Relaxed structures from a DFT study of interstitial F at the coincidence interface of B20 CoSi(001) with Ti-terminated TiN(111)

They can include metastable forms and reference structures, such as a clean host or a free molecule. Learned potentials proposed many of the starting structures, and made any amorphous part.

A periodic cell (Co72FN45Si72Ti60), relaxed in r2SCAN with the first 54 atoms held:
250
Lattice="8.7644 0 0 -4.3822 13.1466 0 -0.7296 0.1152 23.0593" pbc="T T T"
N 1.45 0.997 18.618
N 7.294 0.954 18.637
N 2.917 3.534 18.581
N 0.014 3.611 18.566
N 5.823 3.569 18.634
N -1.472 6.168 18.585
N 1.44 6.208 18.599
N 4.365 6.162 18.616
N 4.38 0.949 18.683
N -2.945 8.817 18.679
N -0.006 8.824 18.674
N 2.901 8.774 18.662
N -1.475 11.44 18.699
N -4.361 11.509 18.673
N 1.457 11.472 18.734
Ti 2.895 5.268 19.647
Ti -1.435 2.768 19.661
Ti -1.472 7.897 19.737
Ti 2.973 10.552 19.706
Ti 0.004 0.122 19.779
Ti 2.877 0.099 19.753
Ti 4.371 2.693 19.843
Ti 1.453 2.789 19.82
Ti 5.835 5.296 19.815
Ti -0.015 5.352 19.8
Ti 4.337 7.865 19.83
Ti -2.953 10.542 19.849
Ti 1.444 7.903 19.906
Ti -0.01 10.596 19.942
Ti 1.472 13.241 19.915
Co -0.924 4.048 21.729
Co 3.558 4.154 21.725
Si 2.731 1.835 21.796
Si -1.687 6.347 21.818
Si 2.69 6.474 21.803
Si 6.923 1.785 21.872
Co -0.784 8.612 21.863
Co 3.519 8.699 21.856
Co -0.718 12.825 21.891
Co 3.406 12.785 21.879
Si -1.666 10.73 22
Si 2.469 10.727 22.034
Si 1.313 4.169 22.196
Si -3.056 12.839 22.184
Si 5.69 4.057 22.405
Si -3.041 8.518 22.393
Co 0.435 1.923 22.494
Co 0.453 6.366 22.608
Co 4.849 6.366 22.59
Si 1.326 8.508 22.609
Co 4.795 1.92 22.721
Co -3.926 10.729 22.677
Si 1.307 12.811 22.71
Co 0.402 10.696 22.89
Co 3.318 0.837 0.85
Co -1.023 5.254 0.841
Co 3.34 5.261 0.8
Co 7.771 0.876 0.938
Si -0.122 3.104 0.873
Si 4.196 3.127 0.883
Si -0.151 7.498 0.945
Si 4.256 7.518 0.929
Co -1.054 9.613 0.972
Co 3.359 9.65 1.011
Si -0.188 11.886 1.049
Si 4.261 11.869 1.018
Si 1.219 0.913 1.687
Si 1.223 5.288 1.665
Si 5.598 5.296 1.66
Si 5.584 0.923 1.772
Co 2.089 3.046 1.752
Co 6.492 3.057 1.772
Co -2.292 7.44 1.8
Co 2.103 7.436 1.806
Si -3.168 9.684 1.767
Si 1.215 9.669 1.859
Co -2.298 11.822 1.866
Co 2.102 11.828 1.9
Co -0.095 3.98 3.026
Co 4.28 3.984 3.018
Si 3.396 1.742 3.103
Si 7.798 1.749 3.124
Si -0.97 6.112 3.088
Si 3.418 6.117 3.082
Co -0.11 8.344 3.108
Co 4.286 8.358 3.1
Co -0.107 12.755 3.133
Co 4.294 12.758 3.126
Si -0.981 10.503 3.188
Si 3.423 10.514 3.203
Si 2.041 3.931 3.885
Si 6.426 3.934 3.892
Co 1.177 1.782 3.98
Co 5.548 1.784 3.981
Co 1.168 6.172 3.955
Co 5.55 6.17 3.95
Si -2.335 8.314 3.952
Si 2.051 8.31 3.962
Co -3.207 10.552 4.043
Si -2.347 12.692 3.982
Si 2.039 12.695 3.999
Co 1.166 10.554 4.053
Co -1.01 5.253 5.226
Co 3.364 5.254 5.213
Co 3.365 0.865 5.269
Co 7.758 0.867 5.272
Si -0.145 3.107 5.269
Si 4.232 3.107 5.259
Si -0.139 7.498 5.322
Si 4.249 7.502 5.314
Co -1.022 9.636 5.317
Co 3.366 9.637 5.318
Si -0.151 11.868 5.38
Si 4.242 11.87 5.378
Si 1.224 0.902 6.137
Si 5.608 0.902 6.131
Co 2.101 3.047 6.118
Co 6.49 3.042 6.124
Si 1.227 5.307 6.077
Si 5.618 5.299 6.062
Co -2.285 7.457 6.172
Co 2.092 7.466 6.171
Si -3.147 9.693 6.191
Si 1.23 9.698 6.192
Co 2.105 11.821 6.243
Co -2.284 11.814 6.251
Co -0.088 3.97 7.385
Co 4.305 3.976 7.361
Si 3.424 6.142 7.42
Si 3.42 1.726 7.489
Si 7.803 1.714 7.522
Si -0.949 6.14 7.471
Co -0.079 8.374 7.473
Co 4.312 8.375 7.476
Co -4.46 12.745 7.512
Co -0.065 12.743 7.505
Si -0.96 10.509 7.625
Si 3.432 10.517 7.619
Si 2.049 3.925 8.201
Si 6.45 3.944 8.217
Co 1.195 1.774 8.347
Co 5.593 1.77 8.321
Co 1.164 6.202 8.295
Co 5.565 6.168 8.256
Si 2.06 8.311 8.347
Si -2.295 8.287 8.36
Si -2.349 12.667 8.401
Si 2.085 12.695 8.403
Co -3.211 10.539 8.491
Co 1.187 10.555 8.451
Co 3.371 5.225 9.454
Co 3.37 0.85 9.627
Si -0.145 3.102 9.642
Si 4.258 3.103 9.636
Co -0.975 5.229 9.568
Co 3.403 9.551 9.746
Co 7.779 0.878 9.776
Si 4.278 7.402 9.753
Co -0.966 9.548 9.768
Si -0.086 7.4 10.002
Si -0.123 11.872 9.962
Si 4.264 11.761 10.14
Si 1.284 5.182 10.32
Si 5.467 5.177 10.292
Co 2.222 3.078 10.41
Co 6.359 3.123 10.4
Si 1.275 0.977 10.541
Si 5.525 1.002 10.485
Co -2.299 7.208 10.504
Co 2.167 7.304 10.495
Si 1.267 9.583 10.539
Si -3.123 9.443 10.555
Co -2.264 11.775 10.633
Co 2.037 11.89 10.626
F -0.096 3.587 11.875
Ti 4.371 2.674 12.425
Ti 2.878 5.335 12.433
Ti 2.9 0.066 12.527
Ti -0.036 5.521 12.501
Ti 4.363 8.028 12.452
Ti -1.507 8.069 12.538
Ti -0.014 10.623 12.534
Ti -4.411 13.146 12.522
Ti 7.192 2.541 12.576
Ti 1.478 2.643 12.627
Ti 1.442 8.039 12.628
Ti 2.902 10.576 12.569
Ti 5.891 5.378 12.666
Ti -2.953 10.659 12.711
Ti 1.468 13.135 12.709
N 4.371 4.452 13.624
N -0.028 1.781 13.742
N 2.934 1.81 13.705
N -1.469 4.434 13.712
N 1.441 4.492 13.683
N 2.913 7.11 13.687
N -0.029 7.161 13.734
N 5.818 7.159 13.704
N -1.485 9.77 13.749
N -0.03 12.344 13.742
N 5.789 1.801 13.762
N 4.355 9.718 13.759
N 1.445 9.762 13.786
N 2.919 12.306 13.799
N -2.933 12.39 13.777
Ti 1.445 0.945 14.945
Ti 4.349 0.964 14.939
Ti -0.036 3.615 14.92
Ti 2.939 3.594 14.873
Ti 5.803 3.567 14.908
Ti -1.479 6.235 14.922
Ti 1.459 6.217 14.886
Ti 4.35 6.211 14.869
Ti -2.946 8.842 14.948
Ti 2.915 8.84 14.947
Ti -0.029 8.852 14.944
Ti 7.303 0.931 14.974
Ti 1.431 11.45 14.979
Ti -1.451 11.482 14.972
Ti 4.355 11.481 14.989
N 2.912 5.338 16.129
N 5.823 5.34 16.145
N -0.012 5.354 16.15
N 1.46 2.715 16.155
N 4.366 2.703 16.163
N 7.283 2.705 16.159
N -1.481 7.973 16.192
N 1.443 7.975 16.193
N 4.365 7.959 16.178
N -2.931 10.589 16.226
N -0.017 10.591 16.236
N 2.906 10.578 16.219
N -4.392 13.22 16.207
N -1.466 13.21 16.211
N 1.437 13.207 16.225
Ti 0.005 1.829 17.406
Ti 2.914 1.831 17.418
Ti 5.822 1.816 17.421
Ti 1.439 4.444 17.357
Ti 4.388 4.446 17.4
Ti -1.482 4.469 17.403
Ti -0.004 7.083 17.418
Ti 2.905 7.091 17.42
Ti 5.814 7.078 17.427
Ti -2.938 12.328 17.432
Ti -1.468 9.726 17.487
Ti 1.433 9.72 17.489
Ti 4.372 9.71 17.472
Ti 0.004 12.33 17.511
Ti 2.908 12.355 17.474

A periodic cell (Co72FN45Si72Ti60), relaxed in r2SCAN with the first 54 atoms held:
250
Lattice="8.7644 0 0 -4.3822 13.1466 0 -0.7296 0.1152 23.0593" pbc="T T T"
N 1.45 0.997 18.618
N 7.294 0.954 18.637
N 2.917 3.534 18.581
N 0.014 3.611 18.566
N 5.823 3.569 18.634
N -1.472 6.168 18.585
N 1.44 6.208 18.599
N 4.365 6.162 18.616
N 4.38 0.949 18.683
N -2.945 8.817 18.679
N -0.006 8.824 18.674
N 2.901 8.774 18.662
N -1.475 11.44 18.699
N -4.361 11.509 18.673
N 1.457 11.472 18.734
Ti 2.895 5.268 19.647
Ti -1.435 2.768 19.661
Ti -1.472 7.897 19.737
Ti 2.973 10.552 19.706
Ti 0.004 0.122 19.779
Ti 2.877 0.099 19.753
Ti 4.371 2.693 19.843
Ti 1.453 2.789 19.82
Ti 5.835 5.296 19.815
Ti -0.015 5.352 19.8
Ti 4.337 7.865 19.83
Ti -2.953 10.542 19.849
Ti 1.444 7.903 19.906
Ti -0.01 10.596 19.942
Ti 1.472 13.241 19.915
Co -0.924 4.048 21.729
Co 3.558 4.154 21.725
Si 2.731 1.835 21.796
Si -1.687 6.347 21.818
Si 2.69 6.474 21.803
Si 6.923 1.785 21.872
Co -0.784 8.612 21.863
Co 3.519 8.699 21.856
Co -0.718 12.825 21.891
Co 3.406 12.785 21.879
Si -1.666 10.73 22
Si 2.469 10.727 22.034
Si 1.313 4.169 22.196
Si -3.056 12.839 22.184
Si 5.69 4.057 22.405
Si -3.041 8.518 22.393
Co 0.435 1.923 22.494
Co 0.453 6.366 22.608
Co 4.849 6.366 22.59
Si 1.326 8.508 22.609
Co 4.795 1.92 22.721
Co -3.926 10.729 22.677
Si 1.307 12.811 22.71
Co 0.402 10.696 22.89
Co 3.323 0.836 0.848
Co -1.02 5.251 0.84
Co 3.343 5.258 0.799
Co 7.774 0.876 0.935
Si -0.118 3.104 0.872
Si 4.2 3.127 0.884
Si -0.148 7.494 0.944
Si 4.258 7.513 0.927
Co -1.05 9.609 0.968
Co 3.363 9.645 1.007
Si -0.184 11.885 1.046
Si 4.265 11.867 1.012
Si 1.226 0.913 1.681
Si 1.226 5.284 1.665
Si 5.6 5.292 1.661
Si 5.588 0.924 1.77
Co 2.094 3.045 1.752
Co 6.494 3.057 1.77
Co -2.287 7.433 1.798
Co 2.107 7.429 1.803
Si -3.163 9.677 1.76
Si 1.218 9.661 1.854
Co -2.291 11.819 1.859
Co 2.106 11.824 1.893
Co -0.089 3.976 3.029
Co 4.285 3.979 3.023
Si 3.405 1.741 3.102
Si 7.808 1.752 3.114
Si -0.966 6.105 3.088
Si 3.422 6.108 3.084
Co -0.105 8.335 3.106
Co 4.292 8.347 3.095
Co -0.102 12.752 3.129
Co 4.305 12.756 3.112
Si -0.973 10.497 3.181
Si 3.427 10.501 3.187
Si 2.045 3.926 3.89
Si 6.432 3.927 3.896
Si -2.329 8.302 3.949
Co 1.188 1.787 3.971
Co 5.554 1.786 3.982
Co 1.173 6.16 3.957
Co 5.556 6.159 3.953
Si 2.055 8.298 3.956
Co -3.192 10.536 4.024
Co 1.171 10.543 4.041
Si -2.334 12.688 3.975
Si 2.04 12.69 3.985
Co 7.747 0.875 5.237
Co -1.005 5.243 5.228
Co 3.365 5.237 5.22
Co 3.383 0.865 5.269
Si -0.145 3.097 5.285
Si 4.238 3.1 5.272
Si -0.137 7.484 5.318
Si 4.255 7.489 5.309
Co -1.016 9.628 5.31
Co 3.373 9.624 5.3
Si 4.236 11.848 5.299
Si -0.134 11.863 5.375
Si 1.249 0.919 6.109
Si 5.632 0.907 6.147
Co 6.491 3.043 6.136
Si 1.224 5.29 6.085
Si 5.629 5.286 6.071
Co 2.099 3.032 6.154
Co -2.276 7.441 6.168
Co 2.096 7.444 6.162
Si -3.142 9.692 6.183
Si 1.241 9.683 6.177
Co -2.256 11.801 6.248
Co 2.111 11.803 6.213
Co -4.453 12.761 7.311
Co -0.088 3.973 7.399
Co 4.324 3.969 7.374
Si 3.432 6.127 7.414
Si 3.45 1.725 7.488
Si -0.953 6.111 7.495
Co -0.072 8.358 7.461
Co 4.322 8.361 7.462
Co -0.014 12.735 7.503
Si 7.804 1.705 7.552
Si -0.937 10.514 7.616
Si 3.454 10.523 7.618
Si 2.035 3.909 8.238
Si 6.478 3.913 8.268
Co 1.162 6.179 8.301
Co 5.581 6.157 8.261
Si -2.284 8.284 8.331
Si 2.063 8.283 8.32
Co 1.103 1.835 8.42
Co 5.637 1.761 8.37
Co 1.243 10.533 8.421
Si -2.422 12.703 8.389
Si 2.15 12.731 8.387
Co -3.205 10.527 8.492
Co 3.364 5.224 9.447
Co 3.393 0.817 9.515
Si 4.298 3.088 9.636
Co -0.962 5.202 9.638
Co -4.572 13.108 9.617
Si 4.291 7.377 9.739
Co 3.415 9.45 9.738
Co -0.916 9.534 9.724
Si -0.07 7.391 9.942
Si -0.042 11.853 9.871
Si -0.08 3.133 10.187
Si 1.293 5.201 10.35
Si 5.42 5.203 10.303
Si 6.887 1.047 10.436
Co 2.265 3.122 10.466
Co 6.394 3.208 10.501
Co -2.266 7.19 10.499
Co 2.166 7.288 10.502
Si 1.281 9.562 10.528
Si 1.45 1.011 10.615
Si -2.987 9.352 10.57
Co -2.19 11.824 10.596
Co 2.139 11.871 10.582
Si 4.361 11.246 10.652
F 4.363 0.96 11.618
Ti 2.904 5.34 12.435
Ti 4.365 2.818 12.479
Ti -0.047 5.396 12.498
Ti 4.357 8.014 12.453
Ti -1.505 8.066 12.549
Ti -0.025 10.635 12.509
Ti -4.433 13.152 12.468
Ti 1.414 2.695 12.631
Ti 7.304 2.676 12.62
Ti 1.451 8.035 12.625
Ti 2.868 10.56 12.628
Ti -1.544 13.183 12.627
Ti 1.477 13.17 12.638
Ti 5.893 5.389 12.659
Ti -2.96 10.638 12.741
N 2.909 1.844 13.712
N 5.813 1.836 13.722
N -1.453 4.446 13.707
N 1.441 4.501 13.671
N 4.376 4.497 13.667
N -0.025 7.117 13.688
N 2.911 7.111 13.694
N 5.823 7.159 13.71
N -0.031 12.354 13.739
N -0.025 1.784 13.752
N 4.349 9.714 13.774
N -1.477 9.754 13.764
N 1.421 9.752 13.804
N 2.906 12.321 13.784
N -2.972 12.378 13.803
Ti -0.025 3.619 14.929
Ti 2.922 3.611 14.883
Ti 5.825 3.58 14.908
Ti -1.469 6.219 14.914
Ti 1.452 6.211 14.873
Ti 4.353 6.206 14.874
Ti -0.03 8.857 14.947
Ti 7.297 0.946 14.961
Ti 1.427 0.951 14.958
Ti 4.356 0.969 14.952
Ti -2.947 8.837 14.964
Ti 2.909 8.841 14.965
Ti -1.454 11.467 14.979
Ti 1.413 11.464 14.97
Ti 4.348 11.496 14.999
N 2.911 5.346 16.138
N 1.459 2.718 16.159
N 4.369 2.711 16.155
N 7.285 2.711 16.163
N 5.824 5.349 16.155
N -0.01 5.354 16.153
N -1.481 7.966 16.191
N 1.438 7.969 16.193
N 4.364 7.964 16.185
N -2.936 10.588 16.231
N -0.017 10.587 16.235
N 2.895 10.579 16.224
N -4.402 13.224 16.215
N -1.466 13.217 16.207
N 1.436 13.216 16.213
Ti 0.003 1.827 17.402
Ti 2.915 1.833 17.425
Ti 5.82 1.816 17.423
Ti 1.439 4.449 17.36
Ti 4.39 4.444 17.404
Ti -1.484 4.47 17.406
Ti -0.005 7.084 17.42
Ti 2.905 7.092 17.419
Ti 5.814 7.08 17.431
Ti -2.937 12.33 17.433
Ti -1.469 9.726 17.487
Ti 1.432 9.72 17.489
Ti 4.371 9.712 17.477
Ti 0.002 12.332 17.508
Ti 2.903 12.355 17.47

A periodic cell (Co72FN45Si72Ti60), relaxed in r2SCAN with the first 54 atoms held:
250
Lattice="8.7644 0 0 -4.3822 13.1466 0 -0.7296 0.1152 23.0593" pbc="T T T"
N 1.45 0.997 18.618
N 7.294 0.954 18.637
N 2.917 3.534 18.581
N 0.014 3.611 18.566
N 5.823 3.569 18.634
N -1.472 6.168 18.585
N 1.44 6.208 18.599
N 4.365 6.162 18.616
N 4.38 0.949 18.683
N -2.945 8.817 18.679
N -0.006 8.824 18.674
N 2.901 8.774 18.662
N -1.475 11.44 18.699
N -4.361 11.509 18.673
N 1.457 11.472 18.734
Ti 2.895 5.268 19.647
Ti -1.435 2.768 19.661
Ti -1.472 7.897 19.737
Ti 2.973 10.552 19.706
Ti 0.004 0.122 19.779
Ti 2.877 0.099 19.753
Ti 4.371 2.693 19.843
Ti 1.453 2.789 19.82
Ti 5.835 5.296 19.815
Ti -0.015 5.352 19.8
Ti 4.337 7.865 19.83
Ti -2.953 10.542 19.849
Ti 1.444 7.903 19.906
Ti -0.01 10.596 19.942
Ti 1.472 13.241 19.915
Co -0.924 4.048 21.729
Co 3.558 4.154 21.725
Si 2.731 1.835 21.796
Si -1.687 6.347 21.818
Si 2.69 6.474 21.803
Si 6.923 1.785 21.872
Co -0.784 8.612 21.863
Co 3.519 8.699 21.856
Co -0.718 12.825 21.891
Co 3.406 12.785 21.879
Si -1.666 10.73 22
Si 2.469 10.727 22.034
Si 1.313 4.169 22.196
Si -3.056 12.839 22.184
Si 5.69 4.057 22.405
Si -3.041 8.518 22.393
Co 0.435 1.923 22.494
Co 0.453 6.366 22.608
Co 4.849 6.366 22.59
Si 1.326 8.508 22.609
Co 4.795 1.92 22.721
Co -3.926 10.729 22.677
Si 1.307 12.811 22.71
Co 0.402 10.696 22.89
Co 3.302 0.834 0.849
Co -1.04 5.25 0.842
Co 3.325 5.257 0.801
Co 7.753 0.875 0.94
Si -0.139 3.099 0.873
Si 4.18 3.122 0.882
Si -0.167 7.491 0.944
Si 4.239 7.511 0.929
Co -1.07 9.609 0.97
Co 3.342 9.645 1.011
Si -0.204 11.88 1.046
Si 4.244 11.863 1.017
Si 1.199 0.908 1.689
Si 1.203 5.28 1.666
Si 5.576 5.289 1.663
Si 5.562 0.918 1.772
Co 2.068 3.041 1.75
Co 6.47 3.053 1.772
Co -2.311 7.432 1.799
Co 2.083 7.428 1.804
Si -3.189 9.675 1.766
Si 1.192 9.659 1.858
Co -2.319 11.817 1.861
Co 2.08 11.822 1.897
Co -0.127 3.973 3.028
Co 4.247 3.976 3.021
Si 3.362 1.735 3.104
Si 7.765 1.743 3.128
Si -1.002 6.1 3.093
Si 3.386 6.105 3.087
Co -0.143 8.334 3.107
Co 4.254 8.347 3.099
Co -0.142 12.75 3.13
Co 4.259 12.752 3.123
Si -1.016 10.49 3.185
Si 3.388 10.501 3.2
Si 2.003 3.92 3.887
Si 6.39 3.924 3.895
Co 1.139 1.777 3.983
Co 5.509 1.778 3.984
Co 1.132 6.157 3.961
Co 5.515 6.156 3.957
Si -2.373 8.296 3.952
Si 2.013 8.292 3.96
Co -3.244 10.537 4.039
Co 1.126 10.539 4.049
Si -2.387 12.683 3.976
Si 2 12.686 3.994
Co -1.058 5.239 5.235
Co 3.315 5.238 5.221
Co 3.311 0.858 5.268
Co 7.706 0.862 5.274
Si -0.192 3.1 5.282
Si 4.183 3.096 5.265
Si -0.19 7.474 5.325
Si 4.202 7.481 5.313
Co -1.071 9.617 5.313
Co 3.318 9.618 5.312
Si -0.203 11.853 5.364
Si 4.19 11.855 5.36
Si 1.167 0.897 6.14
Si 5.558 0.892 6.129
Co 2.04 3.037 6.131
Co 6.438 3.038 6.133
Si 1.169 5.288 6.09
Si 5.572 5.28 6.076
Co -2.332 7.431 6.18
Co 2.041 7.441 6.17
Si -3.202 9.668 6.182
Si 1.174 9.667 6.181
Co -2.34 11.795 6.236
Co 2.048 11.797 6.221
Co -0.148 3.964 7.41
Co 4.252 3.964 7.369
Si 3.367 6.121 7.425
Si 3.349 1.718 7.478
Si 7.758 1.73 7.52
Si -1.019 6.103 7.516
Co -0.146 8.344 7.477
Co 4.252 8.35 7.473
Co -0.138 12.722 7.478
Co 4.253 12.724 7.477
Si -1.028 10.481 7.607
Si 3.368 10.491 7.601
Si 1.971 3.906 8.223
Co 5.522 1.774 8.307
Si 6.41 3.913 8.263
Co 5.511 6.137 8.278
Co 1.096 6.168 8.317
Si 1.997 8.279 8.339
Co 1.096 1.805 8.392
Si -2.364 8.266 8.357
Co 1.116 10.509 8.422
Si -2.429 12.644 8.375
Si 1.995 12.651 8.356
Co -3.279 10.518 8.477
Co 3.29 5.206 9.458
Co 3.272 0.828 9.581
Co 7.704 0.809 9.598
Si 4.193 3.092 9.62
Co -1.047 5.175 9.671
Si 4.207 7.392 9.749
Co 3.33 9.528 9.733
Co -1.043 9.528 9.754
Si -0.218 11.826 9.906
Si -0.159 7.377 9.96
Si -0.178 3.067 10.082
Si 4.184 11.735 10.118
Si 5.353 5.177 10.32
Si 5.344 0.928 10.415
Co 2.172 3.065 10.447
Si 1.222 5.155 10.354
Si 1.25 0.917 10.517
Co 6.283 3.114 10.484
Co -2.364 7.208 10.505
Co 2.091 7.282 10.496
Si 1.188 9.543 10.528
Si -3.202 9.442 10.55
Co -2.329 11.74 10.622
Co 1.923 11.816 10.566
F 7.415 0.984 11.878
Ti 4.408 2.697 12.442
Ti 2.908 5.335 12.415
Ti 2.935 0.089 12.5
Ti -0.024 5.416 12.518
Ti 4.369 8.022 12.461
Ti -1.5 8.06 12.525
Ti 0.006 10.638 12.541
Ti 2.924 10.581 12.55
Ti -4.275 13.039 12.546
Ti 1.415 2.683 12.602
Ti 7.3 2.805 12.642
Ti 5.896 5.383 12.646
Ti 1.458 8.033 12.625
Ti -2.925 10.637 12.712
Ti 1.478 13.13 12.697
N 4.38 4.465 13.632
N 2.93 1.832 13.67
N 5.842 1.839 13.743
N -1.44 4.494 13.741
N 1.454 4.495 13.664
N -0.017 7.129 13.692
N 2.923 7.103 13.682
N 5.831 7.157 13.706
N -1.46 9.756 13.748
N -0.022 12.353 13.743
N 0.005 1.809 13.778
N 4.37 9.714 13.764
N 1.461 9.764 13.772
N 2.946 12.318 13.798
N -2.881 12.376 13.808
Ti 4.372 0.963 14.95
Ti -0.004 3.629 14.949
Ti 2.938 3.602 14.85
Ti 5.823 3.593 14.914
Ti -1.463 6.223 14.907
Ti 1.467 6.216 14.873
Ti 4.359 6.215 14.873
Ti 2.922 8.839 14.941
Ti -0.015 8.858 14.945
Ti 1.481 0.968 14.958
Ti 7.329 0.964 14.976
Ti -2.929 8.843 14.952
Ti -1.431 11.485 14.962
Ti 1.448 11.454 14.97
Ti 4.368 11.476 15.005
N 2.92 5.341 16.128
N 1.472 2.719 16.155
N 4.375 2.709 16.151
N 7.294 2.72 16.166
N -0.002 5.367 16.158
N 5.827 5.354 16.154
N -1.471 7.974 16.19
N 1.45 7.972 16.188
N 4.372 7.962 16.177
N -2.919 10.585 16.229
N -0.001 10.585 16.234
N 2.913 10.578 16.216
N -4.378 13.222 16.208
N -1.447 13.218 16.208
N 1.448 13.216 16.213
Ti 0.01 1.827 17.407
Ti 2.92 1.835 17.419
Ti 5.827 1.817 17.423
Ti 1.446 4.447 17.357
Ti 4.393 4.445 17.401
Ti -1.479 4.471 17.407
Ti -0.001 7.088 17.418
Ti 2.908 7.093 17.419
Ti 5.819 7.08 17.428
Ti -2.931 12.328 17.431
Ti -1.464 9.725 17.488
Ti 1.441 9.718 17.486
Ti 4.376 9.709 17.471
Ti 0.007 12.331 17.506
Ti 2.907 12.359 17.474
